Relaxed structures: I4/mmm In(110) on P4/mcc TaTe4(100)

4 cells of In(110) on 1 of TaTe4(100), with [1-1-1] along [010]; the film is strained by +3.4% and −1.5% in the plane and −1.5% along its normal. The learned potential PET-MAD placed the film on the substrate, for up to three pairs of terminations. DFT then relaxed up to 6 Å on each side of the interface, with the rest of the substrate held and the rest of the film rigid, and the same atoms of each slab alone.

The interface (In20Ta4Te16), relaxed in r2SCAN+rVV10:
40
Lattice="6.5517 0 0 0 6.8657 0 0 0 35.84" pbc="T T F"
Te 5.924 0.004 6.727
Te 0.626 3.436 6.73
Te 2.085 0.003 7.84
Te 4.463 3.438 7.836
Ta 6.55 1.724 8.934
Ta 6.549 5.157 8.931
Te 4.398 0.005 9.808
Te 2.152 3.44 9.805
Te 1.024 0.003 11.033
Te 5.524 3.436 11.035
Te 0.894 3.396 13.297
Te 5.661 6.828 13.298
Te 4.469 3.38 14.478
Te 2.09 6.813 14.476
Ta 0.009 1.66 15.462
Ta 6.55 5.095 15.463
Te 2.151 3.384 16.337
Te 4.407 6.817 16.337
Te 0.82 0.004 17.697
Te 5.74 3.436 17.696
In 2.662 1.486 19.678
In 3.892 4.901 19.676
In 5.464 0.655 19.867
In 1.081 4.105 19.871
In 0.154 2.225 22.129
In 6.441 5.679 22.142
In 3.067 6.454 22.249
In 3.531 3.018 22.252
In 1.659 1.113 24.571
In 4.935 1.113 24.571
In 1.659 4.546 24.571
In 4.935 4.546 24.571
In 0.023 2.824 26.87
In 3.298 2.824 26.87
In 0.023 6.257 26.87
In 3.298 6.257 26.87
In 1.661 1.112 29.17
In 4.937 1.112 29.17
In 1.661 4.545 29.17
In 4.937 4.545 29.17

The strained slab of I4/mmm In(110) alone (In20), relaxed in r2SCAN+rVV10:
20
Lattice="6.5517 0 0 0 6.8657 0 0 0 22.4" pbc="T T F"
In 1.65 1.249 6.517
In 4.925 1.247 6.517
In 1.644 4.687 6.517
In 4.918 4.68 6.518
In 0.013 2.958 8.809
In 3.288 2.973 8.811
In 0.011 6.391 8.811
In 3.287 6.407 8.813
In 1.661 1.256 11.211
In 4.937 1.256 11.211
In 1.661 4.689 11.211
In 4.937 4.689 11.211
In 0.024 2.967 13.51
In 3.3 2.967 13.51
In 0.024 6.4 13.51
In 3.3 6.4 13.51
In 1.662 1.255 15.81
In 4.938 1.255 15.81
In 1.662 4.688 15.81
In 4.938 4.688 15.81
